Relaxed structures: Fm-3m Ag(100) on Fddd RuGa2(111)

8 cells of Ag(100) on 3 of RuGa2(111), with [01-1] along [01-1]; the film is strained by +4.1% and −2.5% in the plane and −0.8% along its normal. The learned potential PET-MAD placed the film on the substrate, for up to three pairs of terminations. DFT then relaxed up to 6 Å on each side of the interface, with the rest of the substrate held and the rest of the film rigid, and the same atoms of each slab alone.

The strained slab of Fm-3m Ag(100) alone (Ag48), relaxed in r2SCAN+rVV10:
48
Lattice="-3.5316 4.7906 0 -10.6012 -4.7906 0 0 0 24" pbc="T T F"
Ag -8.332 -3.699 6.971
Ag -6.124 -1.902 6.971
Ag -10.098 -1.303 6.971
Ag -3.915 -0.106 6.971
Ag -7.889 0.493 6.971
Ag -1.706 1.691 6.971
Ag -5.68 2.29 6.971
Ag -3.472 4.086 6.971
Ag -10.318 -3.4 8.957
Ag -8.11 -1.604 8.957
Ag -12.084 -1.005 8.957
Ag -1.926 -0.406 8.957
Ag -5.901 0.193 8.957
Ag -9.875 0.792 8.957
Ag -3.692 1.989 8.957
Ag -7.666 2.588 8.957
Ag -8.329 -3.699 10.988
Ag -6.12 -1.903 10.988
Ag -10.095 -1.304 10.988
Ag -3.911 -0.107 10.988
Ag -7.886 0.492 10.988
Ag -1.702 1.69 10.988
Ag -5.677 2.289 10.988
Ag -3.468 4.085 10.988
Ag -10.314 -3.399 13.012
Ag -8.105 -1.602 13.012
Ag -12.08 -1.003 13.012
Ag -1.921 -0.405 13.012
Ag -5.896 0.194 13.012
Ag -9.871 0.793 13.012
Ag -3.687 1.991 13.012
Ag -7.662 2.589 13.012
Ag -8.332 -3.703 15.043
Ag -6.123 -1.907 15.043
Ag -10.098 -1.308 15.043
Ag -3.914 -0.11 15.043
Ag -7.889 0.489 15.043
Ag -1.705 1.686 15.043
Ag -5.68 2.285 15.043
Ag -3.471 4.082 15.043
Ag -10.32 -3.402 17.029
Ag -8.112 -1.606 17.029
Ag -12.086 -1.007 17.029
Ag -1.928 -0.408 17.029
Ag -5.903 0.191 17.029
Ag -9.877 0.79 17.029
Ag -3.694 1.987 17.029
Ag -7.668 2.586 17.029
